Relaxed structures from a DFT study of an O vacancy near the interface of nitrided SiO2 on the polar faces of 4H-SiC

They can include metastable forms and reference structures, such as a clean host or a free molecule. Learned potentials proposed many of the starting structures, and made any amorphous part.

A periodic cell (C83H3N13O61Si122, charge +2), relaxed in r2SCAN:
282
Lattice="11.0972 0 0 -0.4268 11.089 0 -0.4669 -0.38 26.8402" pbc="T T T"
C 7.957 0.652 0.629
C 2.029 2.031 0.726
C 3.276 7.261 0.698
C 0.192 7.908 0.694
C 10.108 2.887 0.769
C 1.194 5.025 0.849
C 6.332 6.485 0.756
N 5 1.347 0.936
N 7.089 3.547 0.934
N 8.358 8.756 0.895
N 5.393 9.528 0.877
N 2.442 10.216 0.941
N 10.53 10.939 0.894
N 4.182 4.252 0.968
N 9.242 5.79 1.001
Si 9.745 1.099 1.346
Si 5.012 7.813 1.301
Si 1.982 8.516 1.344
Si 10.035 9.251 1.312
Si 7.074 9.934 1.311
Si 1.575 0.291 1.373
Si 6.632 1.882 1.436
Si 3.748 2.565 1.389
Si 0.757 3.302 1.424
Si 8.779 4.106 1.433
Si 5.826 4.747 1.43
Si 2.929 5.486 1.425
Si 8.038 7.039 1.418
Si 4.124 10.717 1.385
Si -0.168 6.219 1.48
C 9.677 1.104 3.226
C 4.987 7.742 3.208
C 1.985 8.469 3.234
C 10.12 9.211 3.216
C 7.12 9.997 3.208
C 1.572 0.35 3.254
C 6.702 1.829 3.281
C 3.708 2.564 3.271
C 0.734 3.304 3.285
C 8.825 4.054 3.292
C 5.855 4.794 3.293
C 2.873 5.535 3.289
C -0.126 6.257 3.323
C 7.976 7.026 3.284
C 4.135 10.704 3.261
Si 6.264 0.105 3.908
Si 3.28 0.842 3.908
Si 0.299 1.578 3.899
Si 8.407 2.328 3.912
Si 5.414 3.07 3.925
Si 2.445 3.804 3.92
Si 10.542 4.534 3.931
Si 7.553 5.299 3.929
Si 4.577 6.032 3.91
Si 1.586 6.759 3.918
Si 9.686 7.509 3.918
Si 6.692 8.26 3.882
Si 3.702 8.975 3.88
Si 0.717 9.71 3.887
Si 8.835 10.454 3.866
C 6.274 0.114 5.796
C 3.289 0.851 5.795
C 0.3 1.585 5.783
C 8.412 2.329 5.793
C 5.43 3.073 5.801
C 2.444 3.812 5.799
C 10.546 4.545 5.804
C 7.557 5.3 5.804
C 4.58 6.038 5.794
C 1.587 6.768 5.803
C 9.688 7.514 5.798
C 6.694 8.258 5.78
C 3.71 8.981 5.781
C 0.726 9.714 5.779
C 8.835 10.457 5.763
Si 1.582 0.348 6.41
Si 9.691 1.088 6.407
Si 6.706 1.839 6.43
Si 3.724 2.579 6.424
Si 0.735 3.314 6.418
Si 8.833 4.063 6.418
Si 5.852 4.804 6.434
Si 2.875 5.541 6.424
Si -0.128 6.282 6.419
Si 7.98 7.027 6.428
Si 4.993 7.76 6.427
Si 2.007 8.491 6.432
Si 10.118 9.236 6.422
Si 7.128 9.975 6.42
Si 4.138 10.707 6.428
C 1.589 0.35 8.288
C 9.695 1.09 8.281
C 6.709 1.847 8.315
C 3.736 2.589 8.299
C 0.741 3.322 8.295
C 8.831 4.074 8.286
C 5.852 4.807 8.318
C 2.882 5.547 8.3
C -0.129 6.292 8.292
C 7.985 7.029 8.316
C 4.995 7.762 8.316
C 2.01 8.497 8.327
C 10.124 9.245 8.312
C 7.131 9.979 8.309
C 4.142 10.712 8.32
Si -0.11 -0.119 8.942
Si 7.991 0.615 8.942
Si 2.039 2.065 8.899
Si 10.099 2.825 8.875
Si 7.135 3.579 8.945
Si 1.168 5.081 8.899
Si 9.272 5.791 8.94
Si 8.418 8.758 8.946
Si 5.001 1.353 8.951
Si 4.148 4.314 8.957
Si 6.276 6.534 8.953
Si 3.291 7.266 8.966
Si 0.298 8.006 8.957
Si 5.424 9.481 8.955
Si 2.435 10.221 8.967
C 10.096 2.831 10.724
C -0.097 -0.105 10.846
C 7.997 0.626 10.838
C 5.001 1.36 10.848
C 2.054 2.062 10.762
C 7.146 3.59 10.84
C 1.173 5.099 10.761
C 9.278 5.794 10.841
C 6.283 6.54 10.848
C 8.425 8.771 10.84
C 4.154 4.322 10.867
C 3.286 7.265 10.876
C 0.291 8.007 10.864
C 5.423 9.478 10.855
C 2.434 10.222 10.882
Si 0.742 3.328 11.166
Si 9.722 1.139 11.436
Si 8.874 4.059 11.446
Si 7.998 7.042 11.445
Si 1.602 0.39 11.515
Si 6.71 1.866 11.452
Si 3.714 2.596 11.477
Si 5.873 4.818 11.484
Si 2.851 5.535 11.501
Si -0.114 6.269 11.495
Si 4.994 7.747 11.503
Si 1.992 8.49 11.503
Si 10.134 9.271 11.474
Si 7.13 9.992 11.459
Si 4.153 10.721 11.478
C 0.748 3.329 12.892
C 9.744 1.169 13.333
C 6.701 1.882 13.329
C 8.011 7.059 13.314
C 7.131 10.006 13.349
C 3.705 2.615 13.393
C 8.912 4.053 13.37
C 5.915 4.837 13.399
C 2.833 5.506 13.446
C 4.979 7.727 13.428
C 1.975 8.488 13.396
C 10.138 9.306 13.382
C 4.159 10.713 13.377
C 1.612 0.421 13.519
C -0.123 6.252 13.454
Si 0.373 1.841 13.915
Si 8.43 2.359 13.926
Si 2.224 3.739 13.909
Si -0.364 4.384 13.913
Si 7.671 5.333 13.933
Si 3.694 8.986 13.947
Si 8.839 10.542 13.913
Si 6.285 0.156 13.961
Si 3.36 0.892 14.029
Si 5.442 3.137 13.994
Si 9.69 7.588 13.962
Si 6.711 8.263 13.981
Si 4.563 5.971 14.057
Si 1.568 6.732 14.092
Si 0.73 9.754 14.09
C 0.739 3.308 15.216
H 6.723 8.262 15.464
O 8.45 2.179 15.575
O 7.945 5.463 15.558
O 3.481 8.961 15.573
O 8.642 10.7 15.562
N 6.377 0.408 15.731
O 3.705 0.979 15.655
O 4.576 5.703 15.705
N 9.51 7.803 15.683
N 5.432 3.126 15.766
N 1.601 6.808 15.876
N 0.73 9.463 15.866
Si 8.023 0.722 16.155
Si 5.127 1.483 16.293
H 0.721 3.288 16.305
Si 2.132 8.434 16.302
Si 8.97 6.353 16.436
Si 5.045 4.525 16.731
Si 10.447 8.82 16.721
O 10.33 5.486 16.764
Si 0.588 6.305 17.204
O 8.193 6.854 17.739
O 8.225 0.731 17.75
O 3.947 3.951 17.827
O 6.116 5.23 17.757
O 0.026 7.754 17.76
O 2.658 8.297 17.819
O 4.993 1.539 17.922
O 9.664 9.712 17.91
Si 6.826 6.476 18.489
O 1.131 5.713 18.643
O 5.884 7.802 18.598
Si 4.003 2.592 18.7
O 2.511 1.973 18.781
O 0.21 0.745 18.874
O 1.967 10.386 19.109
Si 7.573 0.527 19.167
Si 10.013 10.526 19.229
Si 2.485 8.861 19.296
O 6.076 10.442 19.266
Si 1.753 0.741 19.428
Si 5.529 8.943 19.677
O 7.269 1.953 19.814
O 7.363 6.122 19.971
Si 0.674 6.46 20.042
O 3.952 8.969 19.988
O 9.008 0.024 20.075
O 10.12 6.443 20.117
O 1.489 7.888 20.135
O 4.495 2.74 20.227
O 8.835 4.099 20.526
O -0.387 9.813 20.524
Si 8.768 5.732 20.67
Si 7.818 2.952 20.993
O 6.334 8.609 21.036
O 1.634 0.783 21.061
O 1.115 5.684 21.402
Si 5.105 2.644 21.706
O 6.489 3.507 21.719
Si 0.315 10.696 21.741
Si 9.068 0.423 21.82
O 8.65 1.947 21.963
O 5.555 1.131 22.151
O 8.58 6.102 22.224
O 10.522 0.251 22.438
O 7.594 10.503 22.435
Si 6.603 9.213 22.488
O 4.031 3.1 22.791
O 1.194 9.916 22.829
Si 1.259 5.755 23.006
O 5.252 9.779 23.149
Si 5.27 0.211 23.446
O 7.301 8.132 23.399
O 1.855 4.345 23.505
Si 7.719 6.579 23.484
O 2.282 6.922 23.458
O 6.393 5.669 23.662
O 3.711 0.244 23.761
O -0.129 6.011 23.777
Si 3.197 3.66 24.047
Si 2.052 10.361 24.148
O 4.58 7.304 24.639
O 6.178 0.698 24.757
O 4.195 4.681 24.798
Si 5.293 5.859 24.825
O 8.614 6.544 24.806
Si 2.985 7.515 24.778
O 2.631 9.074 24.889
O 1.552 0.126 25.137
O 2.7 2.52 25.08
Si 10.069 5.97 25.119
O 8.46 1.947 25.173
O 0.031 2.168 25.188
O 9.804 4.367 25.414
Si 1.484 1.643 25.704
Si 7.363 0.952 25.775
Si 9.777 2.8 25.794
O 2.526 6.714 26.114
O -0.318 7.058 26.134
O 6.127 5.873 26.199
H 0.773 4.662 26.597

A periodic cell (C83H3N13O61Si122, charge +2), relaxed in r2SCAN:
282
Lattice="11.0972 0 0 -0.4268 11.089 0 -0.4669 -0.38 26.8402" pbc="T T T"
C 8.034 0.674 0.473
C 2.047 2.058 0.71
C 6.357 6.505 0.736
C 3.301 7.273 0.663
C 0.236 7.937 0.663
C 10.149 2.938 0.773
C 1.235 5.05 0.85
N 5.429 9.561 0.849
N 5.027 1.369 0.896
N 7.119 3.604 0.944
N 8.405 8.774 0.872
N 2.474 10.246 0.932
N 10.569 10.963 0.876
N 4.213 4.275 0.962
N 9.27 5.82 0.996
Si 7.135 10.008 1.212
Si 1.599 0.323 1.337
Si 9.744 1.128 1.264
Si 6.718 1.886 1.279
Si 3.78 2.579 1.34
Si 5.05 7.856 1.258
Si 2.017 8.559 1.315
Si 10.071 9.288 1.276
Si 4.165 10.756 1.334
Si 0.781 3.325 1.407
Si 8.797 4.127 1.404
Si 5.863 4.764 1.413
Si 2.964 5.5 1.407
Si -0.138 6.239 1.446
Si 8.073 7.071 1.385
C 1.598 0.371 3.235
C 9.705 1.126 3.186
C 6.736 1.845 3.202
C 3.735 2.583 3.244
C 5.01 7.765 3.178
C 2.014 8.488 3.212
C 10.148 9.231 3.194
C 7.15 10.021 3.161
C 4.163 10.728 3.232
C 0.763 3.328 3.28
C 8.85 4.081 3.28
C 5.875 4.819 3.285
C 2.9 5.556 3.281
C -0.102 6.281 3.303
C 7.996 7.05 3.265
Si 6.717 8.296 3.84
Si 3.73 9.007 3.849
Si 8.852 10.487 3.822
Si 6.298 0.138 3.851
Si 3.305 0.865 3.874
Si 0.315 1.601 3.864
Si 8.423 2.346 3.861
Si 5.449 3.078 3.872
Si 2.471 3.821 3.895
Si 10.562 4.554 3.904
Si 7.574 5.321 3.903
Si 4.6 6.055 3.887
Si 1.608 6.779 3.892
Si 9.707 7.533 3.889
Si 0.738 9.739 3.859
C 8.852 10.473 5.736
C 6.293 0.132 5.762
C 3.306 0.866 5.774
C 0.315 1.6 5.762
C 8.428 2.343 5.763
C 5.451 3.084 5.77
C 2.464 3.827 5.784
C 10.564 4.562 5.788
C 7.573 5.317 5.788
C 4.596 6.056 5.779
C 1.603 6.784 5.787
C 9.703 7.53 5.78
C 6.709 8.276 5.755
C 3.727 8.998 5.759
C 0.743 9.728 5.761
Si 1.599 0.364 6.385
Si 9.706 1.102 6.377
Si 6.726 1.851 6.4
Si 3.747 2.591 6.397
Si 0.754 3.326 6.393
Si 8.851 4.074 6.392
Si 5.87 4.813 6.406
Si 2.894 5.554 6.403
Si -0.111 6.294 6.399
Si 7.994 7.04 6.405
Si 5.012 7.774 6.405
Si 2.025 8.504 6.412
Si 10.133 9.249 6.398
Si 7.145 9.99 6.39
Si 4.16 10.721 6.399
C 1.594 0.362 8.27
C 9.699 1.101 8.261
C 6.716 1.86 8.295
C 3.744 2.602 8.281
C 0.745 3.335 8.278
C 8.836 4.087 8.269
C 5.858 4.818 8.3
C 2.888 5.56 8.286
C -0.124 6.307 8.279
C 7.99 7.042 8.301
C 5.002 7.775 8.301
C 2.016 8.509 8.313
C 10.128 9.258 8.295
C 7.136 9.992 8.289
C 4.15 10.725 8.3
Si -0.106 -0.111 8.93
Si 7.998 0.623 8.929
Si 5.011 1.36 8.936
Si 2.048 2.075 8.885
Si 10.106 2.832 8.861
Si 7.144 3.588 8.932
Si 4.158 4.323 8.945
Si 1.178 5.091 8.888
Si 9.28 5.8 8.931
Si 6.284 6.54 8.942
Si 8.423 8.767 8.936
Si 5.433 9.489 8.943
Si 3.3 7.274 8.956
Si 0.304 8.017 8.95
Si 2.443 10.23 8.952
C 2.05 2.069 10.747
C 10.088 2.837 10.711
C 1.169 5.112 10.75
C -0.106 -0.096 10.835
C 7.991 0.635 10.827
C 4.996 1.368 10.83
C 7.143 3.599 10.827
C 9.276 5.803 10.833
C 6.278 6.547 10.839
C 8.417 8.782 10.829
C 5.417 9.485 10.844
C 4.151 4.332 10.854
C 3.283 7.273 10.863
C 0.282 8.019 10.858
C 2.427 10.232 10.862
Si 0.729 3.343 11.158
Si 9.708 1.149 11.445
Si 8.866 4.07 11.449
Si 7.99 7.053 11.448
Si 1.588 0.4 11.513
Si 6.699 1.879 11.453
Si 3.705 2.607 11.473
Si 5.864 4.827 11.492
Si 2.843 5.546 11.504
Si -0.121 6.283 11.505
Si 4.985 7.756 11.508
Si 1.982 8.502 11.5
Si 10.117 9.286 11.486
Si 7.118 10.005 11.466
Si 4.14 10.731 11.473
C 0.738 3.329 12.881
C 9.726 1.173 13.34
C 6.685 1.887 13.317
C 7.999 7.062 13.308
C 7.109 10.012 13.349
C 3.691 2.615 13.375
C 8.906 4.051 13.362
C 5.906 4.833 13.402
C 2.824 5.508 13.437
C 4.967 7.726 13.427
C 1.966 8.492 13.379
C 10.11 9.317 13.389
C 4.138 10.715 13.357
C 1.591 0.419 13.491
C -0.124 6.257 13.457
Si 0.355 1.845 13.914
Si 8.404 2.364 13.944
Si 2.21 3.742 13.909
Si -0.373 4.389 13.924
Si 7.662 5.337 13.942
Si 6.25 0.167 13.971
Si 3.329 0.892 14.019
Si 5.42 3.132 14.019
Si 9.672 7.594 13.984
Si 6.697 8.268 13.991
Si 3.677 8.991 13.953
Si 8.8 10.559 13.964
Si 4.548 5.966 14.08
Si 1.568 6.748 14.116
Si 0.708 9.751 14.092
C 0.733 3.303 15.208
O 7.954 5.457 15.549
H 6.708 8.263 15.47
O 3.626 0.968 15.636
O 8.388 2.194 15.577
O 3.472 8.963 15.571
O 8.55 10.745 15.594
N 6.293 0.418 15.708
O 4.537 5.673 15.71
N 9.489 7.796 15.688
N 5.364 3.103 15.772
N 0.712 9.45 15.831
N 1.641 6.828 15.887
Si 7.919 0.759 16.22
Si 5.037 1.464 16.324
H 0.717 3.277 16.297
Si 2.118 8.482 16.336
Si 8.982 6.331 16.453
O 10.364 5.461 16.691
Si 10.453 8.802 16.735
Si 4.985 4.492 16.766
Si 0.609 6.273 17.196
O 6.096 5.176 17.736
O 0.023 7.699 17.733
O 7.919 0.872 17.794
O 3.869 3.916 17.834
O 8.208 6.768 17.766
O 4.847 1.51 17.93
O 2.552 8.547 17.863
O 9.747 9.698 17.88
Si 6.852 6.361 18.541
O 1.163 5.671 18.612
O 5.936 7.692 18.677
Si 3.95 2.589 18.789
O 0.244 0.634 18.916
O 2.478 1.992 19.087
Si 7.584 0.388 19.296
O 5.965 10.369 19.304
Si 9.961 10.458 19.299
Si 2.449 8.892 19.431
O 2.05 10.451 19.557
Si 1.66 0.757 19.706
Si 5.522 8.853 19.736
O 8.499 10.793 19.836
O 7.416 5.84 19.954
Si 0.677 6.381 20.036
O 3.94 8.759 20.03
O 7.399 1.746 20.144
O 10.138 6.225 20.113
O 1.405 7.848 20.113
O 4.641 2.854 20.213
O -0.468 9.812 20.668
Si 8.796 5.541 20.751
O 8.91 3.916 20.853
O 6.29 8.484 21.106
O 1.268 0.893 21.293
Si 7.925 2.719 21.342
O 1.203 5.639 21.383
Si 5.128 2.614 21.732
O 6.552 3.361 21.939
Si 0.092 10.675 21.95
O 5.388 1.049 22.096
O 8.583 6.168 22.22
O 7.517 10.475 22.328
O 8.708 1.861 22.473
Si 6.559 9.198 22.512
O 3.989 3.117 22.749
O 1.204 9.898 22.847
O 10.43 -0.031 22.982
Si 1.317 5.778 22.982
Si 8.881 0.396 23.171
O 5.196 9.749 23.181
O 2.381 6.915 23.425
Si 5.247 0.203 23.468
Si 7.733 6.62 23.491
O 7.281 8.16 23.477
O 1.841 4.376 23.563
O 6.421 5.685 23.668
O -0.072 6.149 23.717
O 3.699 0.231 23.867
Si 3.198 3.659 24.033
Si 2.029 10.35 24.169
O 6.183 0.805 24.679
O 4.61 7.306 24.72
O 4.213 4.673 24.788
Si 5.316 5.846 24.82
O 8.658 6.565 24.804
Si 3.014 7.524 24.767
O 2.585 9.051 24.938
O 2.675 2.533 25.075
Si 10.145 6.064 25.064
O 1.52 0.119 25.167
O -0.021 2.166 25.196
Si 7.715 0.813 25.287
O 8.325 2.358 25.294
O 10.006 4.487 25.451
Si 1.451 1.653 25.672
Si 9.768 2.925 25.791
O 2.536 6.693 26.108
O -0.259 7.159 26.104
O 6.16 5.852 26.201
H 0.812 4.676 26.599

A periodic cell (C83H3N13O61Si122, charge +1, net moment 1 μB), relaxed in r2SCAN:
282
Lattice="11.0972 0 0 -0.4268 11.089 0 -0.4669 -0.38 26.8402" pbc="T T T"
C 7.961 0.643 0.629
C 2.031 2.03 0.731
C 3.282 7.264 0.707
C 0.196 7.905 0.699
C 10.105 2.883 0.776
C 6.332 6.492 0.767
N 4.997 1.346 0.935
C 1.196 5.023 0.856
N 8.364 8.754 0.907
N 5.398 9.531 0.887
N 2.442 10.216 0.945
N 10.535 10.937 0.903
N 7.092 3.573 0.958
N 4.186 4.253 0.977
N 9.244 5.794 1.01
Si 9.715 1.091 1.336
Si 5.019 7.824 1.307
Si 1.985 8.518 1.344
Si 10.037 9.253 1.308
Si 7.091 9.964 1.306
Si 1.572 0.292 1.371
Si 6.67 1.869 1.37
Si 3.757 2.56 1.385
Si 0.747 3.297 1.42
Si 8.771 4.1 1.425
Si 5.837 4.745 1.436
Si 2.933 5.483 1.425
Si 8.042 7.045 1.421
Si 4.132 10.726 1.378
Si -0.168 6.217 1.481
C 9.68 1.102 3.232
C 4.988 7.745 3.216
C 1.987 8.47 3.239
C 10.122 9.21 3.221
C 7.121 9.992 3.218
C 1.573 0.351 3.259
C 6.701 1.833 3.259
C 3.709 2.566 3.273
C 0.735 3.305 3.289
C 8.828 4.056 3.296
C 5.853 4.8 3.303
C 2.874 5.537 3.294
C -0.125 6.257 3.328
C 7.976 7.027 3.292
C 4.136 10.706 3.262
Si 6.27 0.114 3.895
Si 3.283 0.844 3.904
Si 0.296 1.578 3.895
Si 8.402 2.326 3.9
Si 5.422 3.066 3.913
Si 2.445 3.803 3.916
Si 10.541 4.531 3.928
Si 7.554 5.298 3.927
Si 4.577 6.034 3.911
Si 1.586 6.76 3.916
Si 9.687 7.51 3.917
Si 6.694 8.265 3.882
Si 3.705 8.98 3.877
Si 0.718 9.712 3.885
Si 8.834 10.456 3.864
C 6.274 0.117 5.795
C 3.289 0.852 5.797
C 0.301 1.586 5.787
C 8.411 2.329 5.793
C 5.43 3.074 5.8
C 2.444 3.813 5.802
C 10.547 4.545 5.808
C 7.557 5.301 5.809
C 4.578 6.04 5.8
C 1.587 6.769 5.806
C 9.688 7.515 5.802
C 6.694 8.258 5.786
C 3.71 8.983 5.784
C 0.727 9.715 5.783
C 8.836 10.457 5.768
Si 1.582 0.35 6.407
Si 9.69 1.09 6.402
Si 6.706 1.84 6.424
Si 3.726 2.581 6.418
Si 0.735 3.314 6.415
Si 8.832 4.062 6.413
Si 5.851 4.804 6.429
Si 2.875 5.542 6.421
Si -0.128 6.282 6.416
Si 7.979 7.027 6.426
Si 4.992 7.762 6.426
Si 2.008 8.493 6.429
Si 10.118 9.237 6.419
Si 7.128 9.977 6.415
Si 4.14 10.709 6.422
C 1.589 0.351 8.29
C 9.694 1.091 8.283
C 6.709 1.849 8.316
C 3.735 2.59 8.3
C 0.74 3.322 8.298
C 8.83 4.074 8.288
C 5.851 4.808 8.32
C 2.881 5.548 8.303
C -0.13 6.293 8.295
C 7.984 7.03 8.32
C 4.994 7.763 8.32
C 2.01 8.498 8.33
C 10.123 9.245 8.314
C 7.13 9.98 8.311
C 4.142 10.713 8.322
Si -0.111 -0.118 8.939
Si 7.99 0.616 8.939
Si 5.001 1.354 8.948
Si 2.038 2.066 8.897
Si 10.098 2.826 8.873
Si 7.135 3.58 8.942
Si 1.167 5.082 8.898
Si 9.271 5.791 8.937
Si 8.416 8.758 8.944
Si 4.147 4.314 8.955
Si 6.275 6.535 8.951
Si 3.291 7.266 8.965
Si 0.297 8.007 8.955
Si 5.423 9.482 8.953
Si 2.434 10.222 8.964
C 10.095 2.832 10.725
C -0.098 -0.104 10.847
C 7.996 0.627 10.839
C 5 1.36 10.849
C 2.053 2.062 10.763
C 7.144 3.59 10.841
C 1.171 5.1 10.763
C 9.277 5.795 10.843
C 6.281 6.541 10.85
C 8.424 8.772 10.841
C 4.152 4.323 10.868
C 3.285 7.265 10.878
C 0.29 8.008 10.866
C 5.421 9.478 10.857
C 2.433 10.223 10.883
Si 0.74 3.329 11.165
Si 9.72 1.139 11.435
Si 8.872 4.06 11.444
Si 7.997 7.043 11.444
Si 1.6 0.39 11.513
Si 6.709 1.866 11.45
Si 3.713 2.596 11.475
Si 5.872 4.819 11.483
Si 2.85 5.536 11.5
Si -0.116 6.27 11.493
Si 4.992 7.748 11.502
Si 1.99 8.49 11.502
Si 10.133 9.272 11.472
Si 7.128 9.993 11.457
Si 4.151 10.721 11.476
C 0.746 3.329 12.892
C 9.741 1.17 13.333
C 6.699 1.883 13.329
C 8.009 7.06 13.314
C 7.128 10.007 13.349
C 3.703 2.615 13.394
C 8.91 4.053 13.371
C 5.914 4.838 13.4
C 2.831 5.507 13.448
C 4.976 7.727 13.43
C 1.973 8.488 13.397
C 10.136 9.307 13.382
C 4.157 10.713 13.377
C 1.61 0.421 13.52
C -0.126 6.253 13.456
Si 0.371 1.841 13.914
Si 8.427 2.359 13.926
Si 2.222 3.74 13.909
Si -0.366 4.384 13.913
Si 7.67 5.334 13.934
Si 3.691 8.986 13.947
Si 8.836 10.543 13.913
Si 6.282 0.157 13.96
Si 3.358 0.893 14.029
Si 5.441 3.137 13.995
Si 9.688 7.589 13.963
Si 6.709 8.264 13.98
Si 4.561 5.971 14.059
Si 1.565 6.733 14.094
Si 0.728 9.755 14.09
C 0.737 3.308 15.216
H 6.721 8.263 15.463
O 8.446 2.178 15.575
O 7.945 5.466 15.558
O 3.478 8.961 15.574
O 8.637 10.701 15.561
N 6.372 0.408 15.729
O 3.702 0.98 15.656
O 4.573 5.702 15.707
N 9.508 7.806 15.682
N 5.43 3.127 15.767
N 1.597 6.808 15.877
N 0.728 9.464 15.865
Si 8.017 0.721 16.156
Si 5.124 1.485 16.295
H 0.72 3.288 16.306
Si 2.128 8.433 16.303
Si 8.967 6.357 16.438
Si 5.046 4.525 16.735
Si 10.444 8.825 16.722
O 10.327 5.49 16.768
Si 0.584 6.308 17.21
O 8.213 0.729 17.749
O 8.188 6.862 17.737
O 3.952 3.951 17.832
O 6.118 5.235 17.755
O 0.021 7.758 17.76
O 2.652 8.293 17.818
O 4.993 1.539 17.923
O 9.664 9.72 17.906
Si 6.824 6.481 18.494
O 1.126 5.718 18.648
O 5.88 7.803 18.602
Si 4.008 2.591 18.711
O 2.514 1.975 18.778
O 0.217 0.749 18.858
O 1.966 10.389 19.095
Si 7.578 0.525 19.176
Si 10.015 10.536 19.227
Si 2.48 8.864 19.295
O 6.088 10.434 19.278
Si 1.754 0.742 19.426
Si 5.527 8.939 19.692
O 7.271 1.955 19.811
O 7.364 6.124 19.971
O 3.946 8.974 19.981
O 9.021 0.039 20.063
O 10.116 6.444 20.119
Si 0.67 6.461 20.054
O 1.484 7.892 20.133
O 4.498 2.738 20.233
O 8.831 4.101 20.522
O -0.381 9.82 20.516
Si 8.766 5.731 20.68
Si 7.814 2.952 20.997
O 1.631 0.784 21.055
O 6.305 8.584 21.054
O 1.111 5.691 21.411
Si 5.108 2.635 21.72
O 6.486 3.512 21.712
Si 0.316 10.697 21.745
Si 9.066 0.426 21.826
O 8.657 1.951 21.958
O 5.552 1.129 22.154
O 8.576 6.099 22.23
O 10.522 0.251 22.435
O 7.582 10.492 22.37
Si 6.585 9.214 22.501
O 4.029 3.116 22.788
O 1.193 9.917 22.828
Si 1.255 5.754 23.023
O 5.247 9.794 23.157
O 7.308 8.134 23.395
Si 5.288 0.238 23.495
O 1.861 4.346 23.506
Si 7.719 6.583 23.495
O 2.271 6.928 23.466
O 3.704 0.251 23.736
O 6.393 5.675 23.667
O -0.137 6.001 23.785
Si 3.202 3.66 24.057
Si 2.059 10.374 24.146
O 4.578 7.307 24.627
O 6.143 0.753 24.779
O 4.192 4.689 24.803
Si 5.292 5.864 24.832
O 8.616 6.546 24.812
Si 2.986 7.525 24.781
O 2.629 9.082 24.888
O 1.55 0.134 25.131
O 2.702 2.523 25.086
Si 10.063 5.951 25.134
O 8.46 1.937 25.179
O 0.037 2.189 25.201
O 9.797 4.358 25.427
Si 7.601 0.561 25.548
Si 1.477 1.65 25.708
Si 9.735 2.771 25.783
O 2.534 6.723 26.119
O -0.314 7.046 26.14
O 6.122 5.893 26.206
H 0.766 4.654 26.604
